Relaxed surfaces of Bi2Ta6O19 (P63/mcm)

Miller indices refer to the conventional cell with roughly a = 6.3 Å, c = 20.6 Å. A slab's termination, or an adsorbate's site, needn't be the most stable one. Unless it was free, the lattice is the bulk crystal's, which may come from another functional.

A (10-11) slab (8 Bi, 76 O and 24 Ta atoms), relaxed in r2SCAN with the first 46 atoms held:
108
Lattice="6.2741 0 0 3.137 21.0727 0 0 0 26.8973" pbc="T T F"
O 6.274 11.847 11.431
Ta 4.253 12.029 11.353
Bi 3.137 19.205 11.52
Ta 5.369 5.339 11.569
O 1.618 5.377 11.579
O 4.395 13.915 11.602
O 7.533 17.967 11.573
O 3.897 1.317 11.857
O 2.377 11.832 11.94
O 5.656 7.292 12.09
O 5.015 20.252 12.182
O 6.274 1.077 12.306
Ta 4.253 15.674 12.326
Ta 2.021 1.196 12.464
O 6.274 15.793 12.484
O 4.396 17.691 12.607
O 6.892 9.577 12.7
O 3.897 5.038 12.85
O 2.377 15.552 12.932
O 1.879 2.955 13.188
O 4.656 11.493 13.211
Ta 7.179 11.53 13.221
O 8.152 19.976 13.217
Bi 6.274 18.738 13.27
Ta 2.021 4.841 13.437
O 6.274 5.023 13.359
O 6.895 13.353 13.707
Ta 5.158 0.792 13.978
O 3.137 0.61 14.056
Bi 6.274 7.968 14.145
O 5.016 2.678 14.227
O 1.878 6.73 14.198
O 4.656 15.213 14.204
Ta 7.179 15.175 14.194
O 2.377 11.153 14.482
O 0.76 0.595 14.564
O 6.892 17.128 14.715
O 4.396 9.015 14.807
O 6.274 10.913 14.931
Ta 5.158 4.437 14.951
O 3.137 4.556 15.109
Ta 4.253 11.032 15.089
O 5.015 6.454 15.232
O 5.656 19.413 15.325
O 2.377 14.874 15.475
O 0.76 4.315 15.557
O 4.098 12.385 6.621
O 1.101 1.474 7.813
O 4.097 15.275 7.812
Ta 3.835 13.36 8.024
O 8.126 13.348 8.063
O 6.349 2.262 8.565
O 2.095 4.464 8.728
Bi 3.073 9.816 8.827
O 7.988 16.64 8.944
Ta 2.088 2.576 9.015
O 5.575 12.878 9.02
Ta 3.652 16.69 9.074
O 3.829 1.988 9.272
O 3.93 18.466 9.303
O 7.492 10.609 9.36
O 2.254 7.923 9.473
O 3.25 12.181 9.603
Ta 7.323 12.617 9.625
Ta 2.048 6.031 9.856
O 6.399 6.302 9.916
O 5.435 16.248 10.105
O 8.82 20.903 10.135
O 3.868 5.861 10.429
Ta 5.361 1.601 10.528
O 1.508 1.901 10.646
O 4.33 10.047 10.577
O 7.53 14.247 10.599
Bi 6.252 8.861 10.696
Ta 7.232 16.126 10.675
O 3.081 16.205 10.814
O 5.617 3.58 10.927
O 7.486 8.696 15.699
O 4.745 0.275 15.817
O 4.403 12.819 15.832
Ta 2.288 0.316 15.96
Bi 3.06 7.402 15.971
Ta 4.235 14.687 16.065
O 6.243 14.864 16.14
O 2.606 2.103 16.327
Ta 7.642 10.663 16.487
O 3.279 10.378 16.681
Bi 6.281 17.903 16.737
O 4.758 4.053 16.816
O 4.385 16.743 16.769
O 7.631 12.529 16.889
Ta 2.261 3.997 16.963
O 3.892 21.063 17.051
O 2.439 5.838 17.339
Ta 7.644 14.328 17.521
O 6.405 20.485 17.529
Ta 8.348 20.824 17.616
O 7.76 16.424 17.674
O 3.339 14.556 17.818
O 6.728 10.092 17.875
O 0.698 3.466 17.968
O 8.675 19.003 18.101
Bi 3.212 17.053 18.543
Ta 5.148 3.177 18.589
O 3.205 3.397 18.589
O 5.187 1.227 18.778
O 6.793 14.227 19.037
O 5.369 4.045 20.112

A (21-30) slab (20 Bi, 190 O and 60 Ta atoms), relaxed in r2SCAN with the first 112 atoms held:
270
Lattice="16.5996 0 0 0 20.3602 0 0 0 26.4126" pbc="T T F"
Ta 9.907 13.384 11.014
Ta 9.907 17.156 11.014
Ta 4.321 3.204 11.291
Ta 4.321 6.976 11.291
O 4.267 1.183 11.572
O 7.581 1.183 11.557
O 13.978 3.165 11.65
O 4.267 5.09 11.57
O 7.583 5.09 11.559
O 13.978 7.015 11.65
O 4.267 8.998 11.572
O 7.581 8.998 11.557
Ta 7.798 3.204 11.745
O 9.773 3.165 11.714
Ta 7.798 6.976 11.745
O 9.773 7.015 11.714
Bi 2.371 0 11.837
O 2.371 3.048 11.837
O 2.371 7.132 11.837
Bi 2.371 10.18 11.837
O 2.371 13.228 11.837
O 2.371 17.312 11.837
Ta 13.305 13.384 11.883
Ta 13.305 17.156 11.883
O 13.034 11.363 11.977
O 13.036 15.27 11.976
O 13.034 19.178 11.977
O 16.562 3.165 12.147
O 16.562 7.015 12.147
O 8.337 13.345 12.212
O 8.337 17.195 12.212
O 11.866 1.183 12.382
O 11.863 5.09 12.383
O 11.866 8.998 12.382
Bi 5.928 0 12.522
O 5.928 3.048 12.522
Ta 11.595 3.204 12.476
Ta 11.595 6.976 12.476
O 5.928 7.132 12.522
Bi 5.928 10.18 12.522
O 5.928 13.228 12.522
O 5.928 17.312 12.522
O 15.127 13.345 12.645
Ta 0.502 13.384 12.614
Ta 0.502 17.156 12.614
O 15.127 17.195 12.645
O 10.921 13.345 12.709
O 10.921 17.195 12.709
O 0.718 11.363 12.802
O 4.033 11.363 12.787
O 0.716 15.27 12.8
O 4.033 15.27 12.789
O 0.718 19.178 12.802
O 4.033 19.178 12.787
Ta 3.979 13.384 13.068
Ta 3.979 17.156 13.068
Ta 14.992 3.204 13.345
Ta 14.992 6.976 13.345
O 1.653 1.183 13.611
O 14.938 1.183 13.626
O 1.655 5.09 13.613
O 14.938 5.09 13.624
O 1.653 8.998 13.611
O 14.938 8.998 13.626
O 8.05 3.165 13.704
O 8.05 7.015 13.704
Ta 1.87 3.204 13.799
O 3.844 3.165 13.768
Ta 1.87 6.976 13.799
O 3.844 7.015 13.768
Bi 13.043 0 13.891
O 13.043 3.048 13.891
O 13.043 7.132 13.891
Bi 13.043 10.18 13.891
O 13.043 13.228 13.891
Ta 7.376 13.384 13.937
Ta 7.376 17.156 13.937
O 13.043 17.312 13.891
O 7.105 11.363 14.031
O 7.108 15.27 14.03
O 7.105 19.178 14.031
O 10.634 3.165 14.201
O 10.634 7.015 14.201
O 2.409 13.345 14.265
O 2.409 17.195 14.265
O 5.937 1.183 14.435
O 5.935 5.09 14.436
O 5.937 8.998 14.435
Ta 5.666 3.204 14.529
Ta 5.666 6.976 14.529
Bi 0 0 14.575
O 0 3.048 14.575
O 0 7.132 14.575
Bi 0 10.18 14.575
O 0 13.228 14.575
O 0 17.312 14.575
O 9.198 13.345 14.698
Ta 11.173 13.384 14.668
O 9.198 17.195 14.698
Ta 11.173 17.156 14.668
O 14.704 11.363 14.84
O 4.993 13.345 14.763
O 14.704 15.27 14.843
O 4.993 17.195 14.763
O 14.704 19.178 14.84
O 11.39 11.363 14.855
O 11.388 15.27 14.854
O 11.39 19.178 14.855
Ta 14.65 13.384 15.122
Ta 14.65 17.156 15.122
Ta 9.064 3.204 15.398
Ta 9.064 6.976 15.398
O 2.899 1.787 6.846
O 2.899 8.393 6.846
O 3.267 5.09 7.006
O 5.41 3.07 7.528
O 8.958 3.065 7.516
O 5.41 7.11 7.528
O 8.958 7.116 7.516
Ta 3.404 3.263 7.693
Ta 3.404 6.917 7.693
O 12.134 3.055 8.146
O 12.134 7.125 8.146
O 7.179 5.09 8.268
Ta 7.074 3.182 8.439
Ta 7.074 6.998 8.439
O 1.713 13.416 8.377
O 15.864 15.27 8.394
O 1.713 17.125 8.377
O 7.164 1.069 8.481
O 7.164 9.111 8.481
Bi 1.238 10.27 8.475
O 16.172 11.698 8.502
O 16.172 18.843 8.502
Bi 1.238 20.271 8.475
O 1.589 3.324 8.6
O 1.589 6.856 8.6
Ta 10.341 3.195 8.78
Ta 10.341 6.985 8.78
O 10.316 5.09 9.048
Ta 15.964 13.453 9.119
Ta 15.964 17.087 9.119
O 10.212 1.168 9.371
O 13.644 5.09 9.408
O 10.212 9.012 9.371
O 15.539 3.054 9.477
O 15.539 7.126 9.477
O 13.582 1.211 9.624
O 3.794 2.965 9.554
O 3.794 7.215 9.554
O 13.582 8.969 9.624
Ta 13.541 3.158 9.65
Ta 13.541 7.022 9.65
O 8.226 13.303 9.694
O 8.226 17.237 9.694
Ta 2.776 13.392 9.843
Ta 2.776 17.148 9.843
Bi 8.347 0.189 9.869
O 8.532 3.061 9.874
O 8.532 7.119 9.874
Bi 8.347 9.991 9.869
O 2.439 11.351 9.88
O 4.744 13.225 9.919
O 4.744 17.316 9.919
O 2.439 19.19 9.88
O 14.415 13.363 10.129
O 2.81 15.27 10.098
O 14.415 17.178 10.129
O 1.043 1.119 10.229
Ta 0.632 3.208 10.224
O 6.191 3.204 10.2
Ta 0.632 6.972 10.224
O 6.191 6.976 10.2
O 1.043 9.061 10.229
Bi 11.994 0.085 10.411
Bi 11.994 10.095 10.411
O 11.753 3.089 10.505
O 0.787 5.09 10.453
O 11.753 7.091 10.505
O 11.766 13.171 10.476
O 11.766 17.369 10.476
O 9.775 11.353 10.612
Ta 6.626 13.359 10.643
O 0.402 13.525 10.63
O 0.402 17.016 10.63
Ta 6.626 17.181 10.643
O 9.775 19.187 10.612
O 6.725 11.316 10.736
O 6.52 15.27 10.7
O 9.882 15.27 10.71
O 6.725 19.225 10.736
O 12.246 1.135 15.676
O 9.089 5.09 15.703
O 12.451 5.09 15.712
O 12.246 9.045 15.676
O 9.196 1.173 15.8
Ta 12.345 3.179 15.769
O 1.969 3.344 15.783
O 1.969 6.836 15.783
Ta 12.345 7.001 15.769
O 9.196 9.007 15.8
O 7.205 2.991 15.937
O 7.205 7.189 15.937
O 7.218 13.269 15.908
O 7.218 17.271 15.908
Bi 6.977 10.265 16.001
O 1.585 15.27 15.959
Bi 6.977 20.275 16.001
O 1.328 11.299 16.183
Ta 1.739 13.388 16.189
O 12.78 13.384 16.213
Ta 1.739 17.153 16.189
O 12.78 17.156 16.213
O 1.328 19.242 16.183
O 4.556 3.183 16.284
O 16.161 5.09 16.315
O 4.556 6.998 16.284
O 16.532 1.17 16.533
O 14.227 3.044 16.493
O 14.227 7.136 16.493
O 16.532 9.01 16.533
Bi 10.624 10.369 16.543
O 10.439 13.241 16.539
O 10.439 17.299 16.539
Bi 10.624 20.171 16.543
Ta 16.195 3.212 16.569
Ta 16.195 6.968 16.569
O 10.745 3.123 16.719
O 10.745 7.057 16.719
O 5.389 11.391 16.788
Ta 5.43 13.338 16.762
Ta 5.43 17.202 16.762
O 5.389 19.149 16.788
O 15.177 13.145 16.859
O 3.432 13.234 16.936
O 3.432 17.306 16.936
O 15.177 17.395 16.859
O 8.759 11.349 17.042
O 5.327 15.27 17.004
O 8.759 19.192 17.042
Ta 3.007 3.273 17.294
Ta 3.007 6.907 17.294
O 8.655 15.27 17.364
Ta 8.63 13.375 17.632
Ta 8.63 17.165 17.632
O 0.782 13.504 17.813
O 0.782 17.036 17.813
Bi 1.133 0.09 17.937
O 2.799 1.518 17.911
O 2.799 8.662 17.911
Bi 1.133 10.09 17.937
O 11.807 11.249 17.931
O 11.807 19.291 17.931
O 0.658 3.236 18.036
O 3.107 5.09 18.019
O 0.658 6.945 18.036
Ta 11.897 13.362 17.973
Ta 11.897 17.179 17.973
O 11.792 15.27 18.144
O 6.837 13.236 18.267
O 6.837 17.305 18.267
Ta 15.567 13.443 18.72
Ta 15.567 17.097 18.72
O 10.013 13.245 18.897
O 13.561 13.25 18.885
O 10.013 17.296 18.897
O 13.561 17.29 18.885
O 15.704 15.27 19.406
O 16.072 11.967 19.566
O 16.072 18.573 19.566

A (21-30) slab (20 Bi, 190 O and 60 Ta atoms), relaxed in r2SCAN with the first 118 atoms held:
270
Lattice="16.5996 0 0 0 20.3602 0 0 0 28.0616" pbc="T T F"
O 0.718 11.363 11.572
O 4.033 15.27 11.56
O 0.718 19.178 11.572
Ta 3.979 13.384 11.839
Ta 3.979 17.156 11.839
Ta 14.992 3.204 12.115
Ta 14.992 6.976 12.115
O 1.653 1.183 12.382
O 14.938 1.183 12.397
O 1.655 5.09 12.383
O 14.938 5.09 12.394
O 1.653 8.998 12.382
O 14.938 8.998 12.397
O 3.844 3.165 12.539
O 8.05 3.165 12.474
O 3.844 7.015 12.539
O 8.05 7.015 12.474
Ta 1.87 3.204 12.569
Ta 1.87 6.976 12.569
Bi 13.043 0 12.662
O 13.043 3.048 12.662
O 13.043 7.132 12.662
Bi 13.043 10.18 12.662
O 13.043 13.228 12.662
Ta 7.376 13.384 12.708
Ta 7.376 17.156 12.708
O 13.043 17.312 12.662
O 7.105 11.363 12.802
O 7.108 15.27 12.801
O 7.105 19.178 12.802
O 10.634 3.165 12.972
O 10.634 7.015 12.972
O 2.409 13.345 13.036
O 2.409 17.195 13.036
O 5.937 1.183 13.206
O 5.935 5.09 13.207
O 5.937 8.998 13.206
Bi 0 0 13.346
O 0 3.048 13.346
Ta 5.666 3.204 13.3
Ta 5.666 6.976 13.3
O 0 7.132 13.346
Bi 0 10.18 13.346
O 0 13.228 13.346
O 0 17.312 13.346
Ta 11.173 13.384 13.438
Ta 11.173 17.156 13.438
O 4.993 13.345 13.533
O 9.198 13.345 13.469
O 4.993 17.195 13.533
O 9.198 17.195 13.469
O 11.39 11.363 13.626
O 14.704 11.363 13.611
O 11.388 15.27 13.624
O 14.704 15.27 13.614
O 11.39 19.178 13.626
O 14.704 19.178 13.611
Ta 14.65 13.384 13.893
Ta 14.65 17.156 13.893
Ta 9.064 3.204 14.169
Ta 9.064 6.976 14.169
O 12.324 1.183 14.435
O 9.01 5.09 14.448
O 12.326 5.09 14.437
O 12.324 8.998 14.435
O 9.009 1.183 14.451
O 2.121 3.165 14.528
O 2.121 7.015 14.528
O 9.009 8.998 14.451
Ta 12.541 3.204 14.623
O 14.515 3.165 14.593
Ta 12.541 6.976 14.623
O 14.515 7.015 14.593
Bi 7.114 0 14.715
O 7.114 3.048 14.715
O 7.114 7.132 14.715
Bi 7.114 10.18 14.715
O 7.114 13.228 14.715
O 7.114 17.312 14.715
Ta 1.448 13.384 14.761
Ta 1.448 17.156 14.761
O 1.177 11.363 14.855
O 1.179 15.27 14.854
O 1.177 19.178 14.855
O 4.706 3.165 15.025
O 4.706 7.015 15.025
O 13.08 13.345 15.09
O 13.08 17.195 15.09
O 0.009 1.183 15.26
O 0.006 5.09 15.261
O 0.009 8.998 15.26
Bi 10.671 0 15.4
O 10.671 3.048 15.4
Ta 16.337 3.204 15.354
Ta 16.337 6.976 15.354
O 10.671 7.132 15.4
Bi 10.671 10.18 15.4
O 10.671 13.228 15.4
O 10.671 17.312 15.4
O 3.27 13.345 15.523
Ta 5.244 13.384 15.492
O 3.27 17.195 15.523
Ta 5.244 17.156 15.492
O 15.664 13.345 15.587
O 15.664 17.195 15.587
O 5.461 11.363 15.68
O 8.776 11.363 15.665
O 5.459 15.27 15.678
O 8.775 15.27 15.667
O 5.461 19.178 15.68
O 8.776 19.178 15.665
Ta 8.722 13.384 15.946
Ta 8.722 17.156 15.946
Ta 3.135 3.204 16.223
Ta 3.135 6.976 16.223
O 6.396 1.183 16.489
O 3.082 5.09 16.502
O 6.396 8.998 16.489
O 16.283 12.25 6.854
O 16.283 18.29 6.854
O 15.866 15.27 7.224
O 13.551 1.919 7.428
O 13.551 8.261 7.428
O 13.675 5.09 7.758
Ta 15.876 13.502 7.983
Ta 15.876 17.038 7.983
O 15.927 3.268 8.224
O 15.927 6.912 8.224
Ta 13.9 3.298 8.454
Ta 13.9 6.882 8.454
O 1.684 5.09 8.896
O 14.292 13.095 8.91
O 14.292 17.445 8.91
O 1.92 1.896 8.981
O 1.92 8.284 8.981
Ta 0.899 3.349 9.174
Ta 0.899 6.832 9.174
O 11.822 13.372 9.282
O 9.646 15.27 9.284
O 11.822 17.168 9.282
O 12.219 3.137 9.413
O 12.219 7.044 9.413
Bi 11.608 10.31 9.399
Bi 11.608 20.23 9.399
O 0.426 13.433 9.462
O 0.426 17.107 9.462
O 9.909 11.57 9.558
O 9.909 18.97 9.558
O 7.449 1.734 9.711
O 7.449 8.446 9.711
O 7.442 5.09 9.833
Ta 9.976 13.455 9.953
Ta 9.976 17.085 9.953
O 14.531 3.041 10.357
O 9.656 3.272 10.44
O 9.656 6.908 10.44
O 14.531 7.139 10.357
Ta 7.645 3.294 10.571
Ta 7.645 6.886 10.571
O 2.574 12.898 10.629
Ta 13.328 13.382 10.551
Ta 13.328 17.158 10.551
O 2.574 17.643 10.629
Bi 2.34 10.29 10.677
O 12.897 11.375 10.735
O 13.249 15.27 10.703
O 12.897 19.165 10.735
Bi 2.34 20.25 10.677
O 0.422 3.241 10.996
O 0.422 6.939 10.996
O 8.367 13.37 11.046
O 8.367 17.171 11.046
Ta 11.357 3.227 11.135
Ta 11.357 6.953 11.135
O 11.625 1.114 11.161
O 3.315 2.883 11.202
O 11.737 5.09 11.247
O 3.315 7.297 11.202
O 11.625 9.067 11.161
O 5.775 12.891 11.243
O 5.775 17.649 11.243
O 5.873 3.104 11.352
O 5.873 7.076 11.352
Bi 5.954 10.357 11.352
O 15.222 13.323 11.361
Ta 0.624 13.394 11.38
Ta 0.624 17.147 11.38
O 15.222 17.218 11.361
Bi 5.954 20.183 11.352
O 10.917 13.576 11.544
O 10.917 16.965 11.544
O 0.913 15.27 11.557
O 3.99 11.011 11.861
O 3.99 19.529 11.861
O 3.124 0.831 16.2
O 3.124 9.349 16.2
O 12.797 3.396 16.517
O 6.201 5.09 16.505
O 12.797 6.784 16.517
Bi 1.16 0.177 16.71
O 8.492 3.143 16.7
Ta 6.49 3.214 16.682
Ta 6.49 6.966 16.682
O 8.492 7.038 16.7
Bi 1.16 10.003 16.71
O 1.242 13.284 16.709
O 1.242 17.256 16.709
O 1.339 2.711 16.818
O 1.339 7.469 16.818
O 11.977 15.27 16.815
O 12.089 11.294 16.9
O 3.799 13.063 16.859
Ta 12.357 13.407 16.926
Ta 12.357 17.133 16.926
O 3.799 17.477 16.859
O 12.089 19.247 16.9
O 15.347 3.19 17.015
O 15.347 6.99 17.015
O 6.692 13.421 17.066
O 6.692 17.119 17.066
O 10.816 1.195 17.327
O 10.816 8.985 17.327
Bi 4.774 0.11 17.385
O 4.54 2.718 17.433
O 10.465 5.09 17.359
O 4.54 7.463 17.433
Bi 4.774 10.07 17.385
Ta 10.385 3.202 17.511
Ta 10.385 6.978 17.511
Ta 16.069 13.474 17.49
Ta 16.069 17.066 17.49
O 14.058 13.452 17.622
O 14.058 17.088 17.622
O 9.183 13.221 17.705
O 9.183 17.319 17.705
Ta 13.738 3.275 18.108
Ta 13.738 6.905 18.108
O 16.271 15.27 18.228
O 16.264 11.915 18.35
O 16.264 18.626 18.35
O 13.805 1.39 18.503
O 13.805 8.79 18.503
O 6.689 3.253 18.599
O 6.689 6.927 18.599
O 11.494 13.317 18.649
O 11.494 17.224 18.649
Bi 12.105 0.13 18.662
Bi 12.105 10.05 18.662
O 11.892 3.192 18.779
O 14.067 5.09 18.778
O 11.892 6.988 18.779
Ta 6.216 13.529 18.887
Ta 6.216 17.012 18.887
O 5.195 12.076 19.08
O 5.195 18.465 19.08
O 9.422 2.915 19.152
O 9.422 7.265 19.152
O 5.43 15.27 19.166
Ta 9.814 13.478 19.608
Ta 9.814 17.062 19.608
O 7.787 13.448 19.838
O 7.787 17.092 19.838
Ta 7.838 3.322 20.079
Ta 7.838 6.858 20.079
O 10.039 15.27 20.304
O 10.163 12.099 20.634
O 10.163 18.441 20.634
O 7.847 5.09 20.838
O 7.431 2.07 21.208
O 7.431 8.11 21.208

A (20-21) slab (16 Bi, 152 O and 48 Ta atoms), relaxed in r2SCAN with the first 100 atoms held:
216
Lattice="6.2741 0 0 3.137 41.0813 0 0 0 28.0516" pbc="T T F"
Ta 4.253 16.543 11.686
O 4.396 18.579 11.707
O 5.514 33.235 11.709
O 1.618 2.418 11.751
Ta 5.369 2.457 11.757
O 2.377 12.683 11.794
O 6.274 16.681 11.827
Bi 3.137 30.032 11.782
O 5.653 4.327 12.006
O 1.878 20.923 12.02
O 5.015 28.811 11.992
Bi 6.274 19.702 12.231
O 3.137 33.054 12.185
O 5.514 37.052 12.219
O 1.618 6.235 12.261
Ta 5.369 6.196 12.256
O 2.377 16.5 12.303
O 7.533 31.156 12.305
Ta 7.39 33.192 12.326
O 5.656 8.2 12.523
Ta 2.021 22.894 12.533
O 8.153 24.796 12.539
O 6.274 22.723 12.634
O 3.137 37.102 12.725
O 6.892 10.544 12.836
O 7.532 35.029 12.82
Ta 7.39 36.931 12.825
Ta 8.295 26.633 13.032
O 3.897 2.244 13.056
O 4.656 12.509 13.098
Ta 7.179 12.548 13.103
O 3.897 22.774 13.14
O 8.152 28.67 13.054
Bi 3.137 40.123 13.128
O 6.274 26.772 13.174
O 7.533 38.902 13.339
O 6.895 14.417 13.353
O 4.396 31.014 13.366
O 6.274 2.063 13.531
O 3.897 6.061 13.565
O 4.656 16.326 13.607
Ta 7.179 16.287 13.602
O 3.897 26.59 13.649
Bi 6.274 29.793 13.577
O 1.878 0.165 13.652
Ta 2.021 2.201 13.673
O 6.892 18.29 13.869
Ta 4.253 32.985 13.88
O 4.395 34.887 13.885
O 6.274 32.814 13.98
O 6.274 6.111 14.071
O 1.879 4.038 14.166
Ta 2.021 5.941 14.172
O 5.656 20.635 14.182
O 2.377 12.335 14.402
Ta 5.369 22.638 14.45
O 7.892 22.6 14.444
Ta 4.253 36.724 14.379
O 4.396 38.76 14.4
Bi 6.274 9.132 14.475
O 8.651 32.864 14.487
O 6.274 36.862 14.52
O 5.015 0.023 14.713
O 1.878 7.911 14.685
O 5.653 24.508 14.699
O 6.274 12.154 14.878
O 2.377 16.152 14.911
Ta 5.369 26.378 14.948
Bi 6.274 39.884 14.923
O 4.396 10.256 14.998
Ta 4.253 12.292 15.019
O 7.892 26.416 14.954
O 8.651 36.681 14.996
Ta 5.158 1.994 15.226
O 5.016 3.896 15.232
O 5.656 28.381 15.216
O 3.137 1.823 15.327
O 6.274 16.202 15.418
O 4.395 14.129 15.513
Ta 4.253 16.031 15.518
O 6.892 30.726 15.529
Ta 5.158 5.733 15.725
O 5.015 7.77 15.747
O 3.897 22.426 15.749
O 0.76 1.874 15.833
Bi 6.274 19.223 15.821
O 4.656 32.69 15.791
Ta 7.179 32.729 15.796
O 3.137 5.872 15.867
O 4.396 18.002 16.032
O 6.895 34.599 16.045
O 1.259 10.114 16.059
O 6.274 22.244 16.224
O 0.76 5.69 16.342
Bi 3.137 8.893 16.27
O 1.878 20.346 16.344
O 3.897 26.242 16.258
O 4.656 36.507 16.3
Ta 7.179 36.468 16.295
Ta 2.021 22.383 16.366
O 4.109 12.188 6.567
O 4.106 15.283 7.266
O 4.052 18.466 7.552
Ta 3.846 13.429 7.751
O 1.861 13.465 7.791
O 1.739 16.859 8.22
Ta 3.737 16.907 8.25
O 5.605 13.204 8.795
O 1.609 2.059 8.86
Bi 3.343 10.048 9.145
O 4.101 32.638 9.226
O 5.185 8.9 9.26
O 5.456 16.761 9.422
O 3.257 12.545 9.491
Ta 1.069 13.062 9.471
O 2.102 4.842 9.592
O 5.844 23.055 9.613
O 1.177 11.015 9.693
Ta 7.284 16.727 9.972
Ta 2.379 3.012 10.064
O 2.007 8.496 10.133
O 1.313 14.858 10.141
O 3.105 17.199 10.132
O 5.788 27.107 10.093
O 4.139 35.694 10.081
O 4.233 2.611 10.227
Ta 1.993 6.552 10.474
O 6.35 6.586 10.508
Bi 3.128 19.888 10.463
O 8.074 33.715 10.498
Ta 3.792 33.801 10.472
O 7.373 18.743 10.674
Bi 6.281 9.615 10.825
O 2.989 22.83 10.799
O 4.397 10.764 10.899
O 8.098 37.261 10.897
Ta 3.722 37.356 10.988
O 3.836 6.466 11.063
O 4.276 14.725 11.076
O 4.999 20.957 11.15
Ta 4.912 23.056 11.091
Ta 4.241 12.816 11.25
O 6.242 12.72 11.278
O 3.937 39.211 11.259
O 2.976 27.095 11.358
O 4.945 24.9 11.541
O 5.656 0.563 11.645
Ta 4.897 26.799 11.574
Ta 1.379 12.123 16.478
O 1.315 14.027 16.513
O 3.298 11.869 16.695
O 6.874 38.409 16.695
Ta 2.044 26.116 16.84
O 6.312 26.225 16.753
O 7.551 17.968 16.901
Ta 1.364 15.87 16.958
O 2.012 24.205 16.966
O 8.652 32.517 17.019
O 5.825 40.832 17.024
O 4.733 1.808 17.109
Bi 6.303 29.261 17.11
O 8.167 28.175 17.15
Ta 2.269 1.798 17.297
O 3.285 16.094 17.252
O 5.181 20.182 17.378
O 4.447 30.308 17.439
O 2.506 3.658 17.511
O 8.663 36.239 17.515
Ta 2.228 5.629 17.644
Bi 3.15 19.043 17.588
O 4.622 5.42 17.729
O 6.229 32.38 17.72
Ta 4.224 32.453 17.691
O 2.567 7.425 17.902
O 3.18 21.727 17.917
O 4.99 24.081 17.922
O 6.753 11.842 17.962
Ta 5.274 22.206 18.079
Ta 4.223 36.187 18.187
O 6.229 36.207 18.24
O 4.289 34.254 18.251
O 0.721 1.506 18.364
O 6.704 15.874 18.438
O 5.25 27.949 18.394
O 3.117 26.428 18.546
O 7.508 30.228 18.492
O 4.438 38.233 18.501
O 7.107 22.169 18.617
Ta 5.261 25.879 18.581
Bi 6.317 39.431 18.553
Bi 3.159 29.086 18.768
Ta 5.143 1.452 18.916
O 3.231 1.45 18.99
O 1.037 5.423 19.135
O 7.051 25.737 19.16
Ta 7.62 32.238 19.199
O 3.282 31.749 19.27
O 8.337 40.64 19.315
Ta 5.494 4.934 19.389
O 7.77 34.126 19.415
O 7.683 38.133 19.42
Ta 7.627 36.021 19.68
Ta 2.55 22.036 19.797
O 4.55 22.067 19.828
O 5.314 3.094 19.887
O 3.304 36.373 19.914
O 5.253 40.123 20.123
Bi 3.366 39.01 20.218
Ta 2.504 25.533 20.28
O 4.502 25.498 20.267
O 2.223 20.492 20.522
O 4.739 5.88 20.608
O 6.78 31.787 20.645
O 2.212 23.678 20.749
O 6.756 36.153 21.176
O 2.188 26.715 21.495
